Relaxed structures: amorphous Si71Mg24Ba5 oxynitride with 66% N

A learned potential made each cell by melting and quenching, and DFT then relaxed it at 0 K.

A cell of the glass, with its volume free (Ba2Mg11N38O20Si32), relaxed in r2SCAN+rVV10:
103
Lattice="10.8447 0 0 0 10.8447 0 0 0 10.8447" pbc="T T T"
N 10.017 4.617 0.275
N 10.662 9.106 0.302
O 5.049 9.357 0.639
Si 3.612 10.306 0.636
Si 8.962 3.403 0.937
N 3.221 3.604 0.908
Mg 7.734 6.318 1.013
Si 9.198 8.882 1.102
N 2.441 9.173 1.141
Si 4.32 2.242 1.189
N 7.393 4.133 1.225
Si 3.444 5.286 1.345
Mg 0.931 10.663 1.396
N 2.15 6.393 1.698
N 3.648 0.732 1.773
Mg 0.039 5.946 1.847
N 8.646 10.436 1.785
O 9.682 2.53 2.114
N 9.318 7.483 2.153
Si 5.487 8.93 2.194
N 4.905 5.307 2.252
Si 2.473 7.959 2.384
N 6.595 7.58 2.545
N 5.23 2.445 2.627
Si 6.207 3.883 2.585
Si 9.595 0.989 2.71
N 5.94 10.399 2.91
N 4.154 8.064 2.967
N 0.176 0.322 3.2
Si 4.667 0.83 3.221
Si 5.213 6.677 3.204
Si 7.612 10.492 3.191
Si 8.196 7.66 3.403
N 8.256 1.101 3.817
O 0.114 5.743 3.845
N 1.479 8.235 3.799
N 6.903 4.208 4.007
N 8.217 9.184 4.212
Mg 10.783 9.517 4.345
N 8.277 6.489 4.622
N 3.869 0.472 4.651
Mg 3.321 9.346 4.711
O 5.41 6.423 4.779
Si 1.144 6.8 4.751
Ba 1.454 1.769 5.113
Si 9.743 5.66 5.067
N 2.584 6.31 5.443
Si 7.941 1.208 5.472
Si 6.464 3.785 5.512
Si 6.841 6.504 5.595
O 9.706 4.21 5.668
N 6.786 0.052 5.836
Si 7.489 9.387 5.811
O 4.978 3.217 5.868
N 10.658 6.834 5.977
O 7.472 2.615 6.14
Mg 5.041 1.145 6.24
Mg 3.758 4.721 6.227
O 6.686 8.026 6.215
O 9.407 1.143 6.348
N 0.412 9.926 6.417
N 6.8 5.148 6.582
O 2.159 3.721 6.659
O 2.986 8.841 6.653
Si 2.859 7.103 6.884
O 8.695 9.472 6.894
Si 9.855 10.596 7.132
Mg 9.107 3.262 7.195
Si 1.516 9.157 7.435
O 4.103 6.4 7.583
Si 10.769 6.849 7.689
N 1.642 1.387 7.939
N 1.52 7.404 7.963
Si 2.098 2.998 8.085
O 5.297 0.944 8.163
Si 6.978 5.05 8.262
O 10.256 5.445 8.371
O 7.976 3.863 8.678
N 9.877 7.99 8.72
O 10.252 2.869 8.821
N 9.669 0.053 8.864
N 7.162 6.625 8.896
N 3.599 2.991 8.952
N 1.324 9.689 9.046
O 5.679 4.605 9.128
N 1.505 4.183 9.348
Mg 4.998 6.364 9.258
Si 1.759 0.532 9.381
Si 4.42 1.554 9.355
Si 8.365 7.596 9.379
Si 10.503 9.474 9.522
Si 10.688 4.355 9.555
Si 10.128 1.516 9.794
N 3.365 0.264 9.975
Ba 6.989 10.745 9.965
Si 3.003 4.074 10.106
Mg 6.71 3.357 10.207
O 3.598 5.665 10.483
Mg 1.652 8.061 10.473
N 0.676 1.087 10.611
N 5.373 1.941 10.716
O 8.774 2.072 10.663
N 8.005 8.312 10.818

A cell of the glass, with its volume free (Ba2Mg10N36O18Si30), relaxed in r2SCAN+rVV10:
96
Lattice="10.4559 0 0 0 10.4559 0 0 0 10.4559" pbc="T T T"
N 4.529 8.019 0.076
O 8.866 10.205 0.112
Si 6.241 7.823 0.191
N 6.125 0.671 0.364
N 5.553 3.464 0.501
N 6.441 6.124 0.596
O 10.292 8.057 0.58
Si 10.411 9.709 0.555
O 8.65 4.658 0.921
O 3.292 10.354 0.893
N 0.836 5.333 0.997
Si 7.434 10.33 0.954
Mg 2.591 4.29 1.121
N 2.442 7.492 1.217
Si 3.53 8.802 1.245
Si 0.83 6.971 1.384
N 10.219 2.567 1.54
N 6.9 8.766 1.518
Si 10.15 4.275 1.563
Si 7.43 5.392 1.817
Mg 4.772 0.602 1.969
N 0.331 10.17 2.223
O 7.843 0.841 2.29
Si 5.311 3.61 2.261
N 4.007 4.633 2.478
Mg 8.31 2.815 2.577
Si 0.297 1.439 2.671
O 4.202 9.184 2.713
N 6.826 4.159 2.83
O 5.066 2.159 3.006
N 7.969 6.608 2.974
N 0.242 7.256 3.028
O 9.735 4.577 3.138
Si 7.327 8.214 3.089
Si 10.298 8.911 3.391
N 8.636 9.16 3.623
O 1.497 1.898 3.719
Si 9.502 6.097 3.707
Si 8.265 0.354 3.821
Si 3.688 5.238 4.021
O 3.855 6.927 4.01
N 9.573 1.44 4.095
Si 4.398 8.426 4.146
O 2.105 5.07 4.407
N 6.107 8.513 4.367
Mg 1.309 6.756 4.845
N 7.079 0.594 4.933
Mg 5.185 2.645 4.963
O 0.344 8.888 4.964
Si 0.534 1.894 5.122
N 4.537 4.587 5.335
N 9.708 5.99 5.341
N 3.477 9.182 5.356
Ba 6.867 5.884 5.513
Si 6.566 9.661 5.702
Mg 2.546 3.682 5.859
N 0.438 3.261 6.032
N 1.166 0.56 6.058
N 3.774 1.547 6.135
Si 2.836 0.161 6.198
Mg 8.151 1.776 6.233
Si 0.061 9.741 6.38
Si 9.946 4.68 6.473
O 2.245 7.052 6.563
O 7.339 8.482 6.669
N 6.256 2.497 6.772
Si 3.428 8.252 6.839
O 9.17 0.07 6.888
N 8.463 3.894 6.989
N 5.687 10.173 7.161
Si 5.051 1.395 7.285
Mg 4.325 5.429 7.274
N 4.82 7.454 7.348
N 0.222 8.508 7.634
O 3.034 4.045 7.682
N 2.806 9.646 7.712
Si 7.077 3.511 7.845
N 0.258 5.407 7.813
Si 1.026 6.833 7.791
Si 6.027 8.568 7.846
Mg 8.661 9.021 8.285
O 6.099 4.752 8.518
Si 1.512 9.091 8.72
N 4.569 2.008 8.888
Ba 10.361 2.864 9.064
Si 3.374 3.439 9.112
N 2.014 7.442 9.075
O 7.341 2.549 9.189
N 6.959 8.342 9.215
N 3.876 5.312 9.842
N 0.978 10.253 9.792
Mg 2.757 0.923 9.872
Si 5.939 2.086 10
Si 5.546 4.98 10.139
N 2.29 2.847 10.182
Si 3.238 6.903 10.162

A cell of the glass, with its volume free (Ba2Mg11N38O20Si32), relaxed in r2SCAN+rVV10:
103
Lattice="10.6864 0 0 0 10.6864 0 0 0 10.6864" pbc="T T T"
Mg 8.255 6.623 0.055
N 0.806 1.092 0.229
Si 1.764 4.415 0.222
Mg 7.636 0.683 0.298
O 5.47 3.096 0.314
N 7.815 4.47 0.288
Si 2.356 1.687 0.597
N 5.438 5.925 0.565
O 9.971 7.694 0.618
Si 4.441 10.103 0.731
O 0.906 5.713 0.778
O 9.319 10.213 0.803
Si 0.904 7.313 0.926
Si 8.927 3.258 1.002
Si 6.257 4.434 1.031
N 4.04 8.39 1.011
O 5.908 10.531 1.191
N 2.326 3.21 1.267
O 7.593 8.186 1.262
O 3.245 0.373 1.432
Si 9.07 8.765 1.524
Si 4.69 6.927 1.828
N 8.196 2.037 1.895
O 10.135 3.826 1.924
Mg 10.218 0.96 1.966
N 1.211 7.99 2.443
Mg 6.51 9.216 2.544
N 6.431 4.26 2.655
O 3.653 6.058 2.716
Mg 2.319 9.659 2.805
O 5.485 7.685 3.089
O 1.154 0.481 3.206
Si 7.491 3.017 3.201
N 9.366 8.835 3.214
Ba 3.891 3.407 3.265
N 9.776 6.141 3.352
Si 10.012 4.506 3.482
Si 10.626 7.54 3.581
O 6.432 2.046 3.958
O 7.197 10.286 4.097
N 8.692 3.672 4.24
O 0.758 4.08 4.221
O 9.611 0.618 4.293
Mg 3.807 7.272 4.259
Si 8.77 9.85 4.461
Si 0.514 0.713 4.647
Ba 7.314 6.143 4.714
N 3.071 9.175 4.885
Si 6.543 0.88 5.065
N 0.449 7.857 5.22
N 4.927 0.612 5.391
N 1.067 1.88 5.688
Si 1.086 3.615 5.766
Si 1.709 8.735 5.83
O 0.887 10.269 5.943
N 8.816 9.313 6.001
Si 4.014 10.106 6.027
N 2.755 3.816 6.055
N 4.071 6.476 6.117
Mg 8.785 3.089 6.197
N 5.393 3.891 6.161
Si 4.01 4.834 6.279
N 7.533 1.294 6.381
Mg 4.195 2.216 6.451
Si 9.831 8.062 6.509
N 9.101 6.615 6.592
N 10.591 3.953 6.9
O 4.865 8.99 7.007
Si 1.311 0.852 7.059
N 2.996 0.424 7.266
Si 3.931 7.602 7.351
N 2.331 8.262 7.371
Si 6.166 4.364 7.605
N 6.72 5.881 7.572
Mg 9.073 10.552 7.564
Si 6.931 1.455 7.987
Si 8.234 6.418 7.978
N 10.462 8.689 8.061
N 7.364 3.198 8.204
N 0.195 0.995 8.305
Si 0.127 4.79 8.333
O 1.059 6.134 8.338
N 5.212 1.648 8.356
Si 1.092 7.744 8.484
Mg 6.611 9.026 8.648
Si 3.844 0.63 8.765
N 4.823 4.366 8.793
N 7.516 0.185 8.947
N 9.238 5.266 8.941
N 4.243 7.239 9.017
O 7.873 7.621 9.085
Si 8.369 3.885 9.404
N 0.918 3.732 9.525
Si 0.204 2.137 9.643
Si 4.683 2.84 9.581
N 4.083 9.917 9.719
N 3.295 1.846 9.831
Si 4.462 5.707 9.801
Mg 0.109 10.011 9.868
N 9.273 2.585 10.116
Si 3.394 8.338 10.069
N 1.657 8.156 10.151
O 3.021 5.321 10.373

A cell of the glass, with its volume free (Ba3Mg10N36O19Si30), relaxed in r2SCAN+rVV10:
98
Lattice="10.6909 0 0 0 10.6909 0 0 0 10.6909" pbc="T T T"
O 8.999 2.123 0.092
N 2.764 8.554 0.243
Si 5.229 0.991 0.272
N 7.327 6.069 0.385
N 4.747 10.093 0.534
O 0.819 2.04 0.623
N 6.837 1.007 0.653
Si 7.473 2.548 0.697
Si 4.061 3.87 0.887
N 10.636 4.638 1.144
O 0.275 10.157 1.121
O 4.479 2.259 1.212
Ba 1.879 6.484 1.487
Mg 9.94 1.113 1.649
Si 0.941 3.344 1.646
O 2.556 3.854 1.592
Si 3.622 9.305 1.604
N 4.956 5.122 1.672
Si 6.761 5.16 1.728
N 7.615 3.713 1.922
Ba 7.06 9.461 2.292
N 4.506 8.084 2.401
N 2.741 10.417 2.529
Si 1.095 10.016 2.551
Mg 9.405 4.242 2.824
Si 5.033 6.551 2.873
O 0.947 8.384 2.89
O 8.569 0.733 3.044
N 0.214 2.834 3.083
N 6.817 6.235 3.074
Mg 3.986 1.284 3.153
N 0.277 0.151 3.818
O 5.236 0.03 3.859
Mg 4.144 9.168 4.317
Si 9.275 0.164 4.406
Si 0.438 1.789 4.42
N 1.297 6.126 4.415
N 4.386 6.337 4.365
Si 1.245 7.888 4.439
O 9.114 5.613 4.624
Si 7.424 5.917 4.656
O 2.357 8.867 5.019
O 1.837 2.206 5.124
Mg 2.995 5.118 5.106
N 8.258 9.733 5.109
N 4.265 3.208 5.174
O 6.808 4.5 5.314
Si 10.585 6.218 5.414
N 10.546 7.978 5.403
N 9.767 1.558 5.521
N 6.904 7.193 5.673
Ba 6.448 1.119 5.783
Si 5.092 6.861 5.806
Si 3.124 2.355 6.136
Si 5.367 4.16 6.102
Si 7.668 8.691 6.289
N 4.486 8.294 6.411
N 3.537 0.888 6.804
N 4.658 5.526 6.761
Mg 2.689 9.258 6.889
N 0.027 5.75 7.034
Si 10.416 8.692 6.957
Si 9.749 1.135 7.226
O 10.311 10.289 7.208
O 2.683 3.472 7.324
O 8.908 8.065 7.317
O 5.775 3.277 7.472
N 6.723 9.535 7.457
Mg 8.815 6.048 7.646
Si 5.249 8.853 7.791
N 1.045 8.301 7.995
N 8.233 1.437 8.078
Si 0.973 6.609 8.191
Si 3.602 0.696 8.473
N 10.594 1.954 8.521
O 2.5 5.934 8.458
N 7.107 6.097 8.629
N 3.948 9.709 8.553
Si 2.637 4.303 8.713
Mg 4.878 5.973 8.659
Si 5.437 3.035 9.041
Si 9.079 2.497 9.136
Mg 7.458 10.486 9.195
N 4.976 1.432 9.299
N 9.157 4.283 9.316
N 2.242 0.85 9.445
N 5.28 7.812 9.394
Si 1.162 2.079 9.649
N 1.325 3.833 9.622
N 4.117 4.103 9.704
O 0.236 6.311 9.674
Si 7.606 4.949 9.783
Si 6.94 7.348 9.882
N 6.754 3.461 10.03
Si 10.626 4.756 10.148
Si 4.144 8.95 10.05
Mg 1.308 9.729 10.075
O 7.689 8.735 10.189

A cell of the glass, with its volume free (Ba2Mg10N36O18Si30), relaxed in r2SCAN+rVV10:
96
Lattice="10.506 0 0 0 10.506 0 0 0 10.506" pbc="T T T"
O 2.653 9.901 0.123
Si 8.049 7.469 0.25
N 1.538 5.365 0.463
Si 8.719 10.415 0.737
O 6.719 6.666 0.81
N 7.511 1.04 0.964
Si 0.268 6.387 0.962
Mg 5.006 7.677 0.985
O 7.927 4.058 1.08
Si 3.172 5.032 1.112
O 8.256 8.826 1.137
O 3.9 1.251 1.164
N 0.94 7.852 1.506
Si 3.307 10.271 1.579
Si 7.441 2.521 1.694
O 3.987 6.29 1.904
N 9.979 0.087 1.975
N 5.828 3.003 2.041
Mg 6.078 5.092 2.003
O 4.414 9.164 2.017
Si 4.223 2.469 2.33
N 3.147 3.789 2.254
N 10.043 5.625 2.437
Si 0.531 9.233 2.393
Si 8.736 4.482 2.498
N 2.107 10.005 2.814
N 8.886 2.726 2.869
Mg 2.923 7.759 2.859
Si 10.053 1.386 3.203
Ba 6.603 10.029 3.315
N 7.502 5.114 3.451
Mg 1.603 3.882 3.649
N 3.987 1.552 3.744
N 1.118 1.868 3.701
Si 10.41 6.773 3.692
O 10.323 8.42 3.694
Si 2.458 0.821 4
O 1.432 6.252 4.082
O 7.1 7.762 4.237
Si 7.697 6.325 4.545
O 9.451 0.956 4.685
Mg 8.161 2.402 4.9
N 3.319 7.827 4.851
N 9.41 6.39 5.095
Mg 4.95 2.539 5.274
O 6.669 1.34 5.362
Si 2.143 6.846 5.482
N 2.65 0.071 5.621
N 0.51 4.048 5.636
Mg 0.445 1.872 5.737
N 5.344 9.527 5.671
Si 3.7 9.159 5.789
O 7.057 6.08 6.053
N 8.325 3.813 6.243
Si 9.643 4.835 6.165
N 2.854 5.374 6.163
Mg 6.489 7.958 6.221
N 2.53 2.571 6.333
N 0.917 7.704 6.433
Si 6.044 0.313 6.476
N 5.455 4.071 6.572
Si 1.861 4.042 6.673
Si 4.463 5.39 6.657
Si 9.718 7.365 6.654
Si 3.154 1.173 6.868
O 4.797 1.346 6.914
Si 7.06 4.657 6.965
N 8.64 8.599 6.996
N 4.993 6.716 7.445
N 3.307 8.89 7.479
N 9.679 5.87 7.569
O 10.253 1.805 7.689
Si 1.676 8.366 7.829
N 6.65 10.346 7.982
N 1.564 4.101 8.382
Si 3.893 7.568 8.449
Si 7.973 9.33 8.366
N 0.999 9.816 8.49
O 3.223 0.905 8.58
N 7.298 4.966 8.651
N 2.28 6.962 8.716
Si 10.288 0.484 8.766
Si 0.413 2.937 8.92
Mg 4.822 9.911 8.86
Si 8.964 5.268 9.04
Mg 6.048 6.473 9.24
O 7.513 8.015 9.3
Ba 5.526 2.826 9.441
O 9.662 3.804 9.435
Si 2.274 5.367 9.404
Si 1.994 0.318 9.506
N 8.981 10.257 9.497
N 4.826 8.128 9.668
N 0.807 1.506 9.833
N 3.861 4.912 10.007
N 9.365 6.419 10.373

A cell of the glass, with its volume free (Ba2Mg11N38O20Si32), relaxed in r2SCAN+rVV10:
103
Lattice="10.8173 0 0 0 10.8173 0 0 0 10.8173" pbc="T T T"
Si 0.262 7.586 0.039
N 8.372 10.226 0.027
N 1.802 8.305 0.31
Mg 5.32 4.897 0.38
Si 2.519 6.785 0.614
N 3.157 3.607 0.946
Mg 0.95 4.418 0.855
O 8.94 1.937 1.227
N 2.831 10.815 1.155
Si 7.177 2.334 1.305
O 6.871 3.912 1.327
Si 9.168 6.495 1.499
N 10.264 7.827 1.536
Mg 2.203 1.864 1.707
Mg 1.088 9.682 1.735
O 0.542 2.838 1.789
N 2.319 5.986 2.155
Si 3.377 4.647 2.318
O 4.86 5.263 2.299
O 10.066 5.298 2.315
O 7.793 6.723 2.284
Si 10.147 2.023 2.489
Ba 7.901 9.366 2.516
N 6.825 1.414 2.635
Si 3.505 10.509 2.696
N 10.737 0.474 2.84
Mg 6.682 5.246 2.805
N 5.067 9.847 2.896
Mg 0.673 6.74 3.062
N 3.968 1.308 3.302
Si 5.604 0.577 3.458
N 2.168 9.935 3.617
N 9.399 2.967 3.675
O 3.137 3.807 3.734
Si 9.88 4.549 3.852
Ba 4.166 7.487 3.962
Si 0.947 0.164 4.188
Si 3.339 2.346 4.447
O 0.613 4.924 4.366
Mg 7.84 1.907 4.563
O 6.144 5.777 4.593
O 0.484 7.775 4.607
N 8.88 5.53 4.824
N 1.743 1.692 4.927
N 6.3 0.51 5.026
Si 7.307 5.189 5.507
N 0.074 10.411 5.599
O 2.634 6.192 5.672
N 7.001 3.468 5.797
Si 1.271 5.362 5.826
N 4.274 2.312 5.906
Si 0.332 8.674 5.906
Si 5.324 0.877 6.292
Si 9.303 6.417 6.303
Si 1.314 2.413 6.374
N 8.931 1.614 6.543
Si 5.424 3.35 6.637
O 10.737 5.723 6.723
N 9.7 8.053 6.661
N 1.671 3.952 6.779
Si 10.108 0.494 6.885
O 4.373 10.472 6.907
N 7.739 6.048 6.96
O 1.572 8.746 6.984
Si 7.806 2.648 7.21
Mg 2.233 10.551 7.232
Mg 3.814 6.239 7.319
N 5.268 4.805 7.391
N 0.759 1.383 7.6
N 6.118 1.862 7.626
Si 6.804 5.128 8.118
O 9.773 10.24 8.063
O 2.107 6.11 8.333
Si 9.535 8.639 8.256
N 7.9 3.814 8.414
N 4.588 7.94 8.36
Si 4.581 9.63 8.411
Si 1.75 4.557 8.475
Mg 2.09 8.125 8.855
N 8.065 8.264 8.945
O 3.145 3.848 9.011
N 3.062 10.085 9.068
N 5.985 10.376 9.128
Si 0.547 2.1 9.264
N 0.473 3.808 9.347
O 10.729 8.11 9.308
Si 5.905 1.279 9.37
Mg 9.406 4.521 9.479
N 6.383 5.928 9.575
O 9.928 1.514 9.731
Si 5.154 7.246 9.842
Si 7.201 9.426 9.933
N 4.383 1.598 10.047
Si 7.636 7.018 10.065
N 1.899 1.668 10.182
Si 3.073 0.352 10.346
Si 3.225 2.836 10.26
N 7.137 1.804 10.437
Si 8.667 1 10.608
O 1.004 6.068 10.734
N 8.961 6.131 10.666
N 3.986 6.455 10.725
N 6.409 8.121 10.774
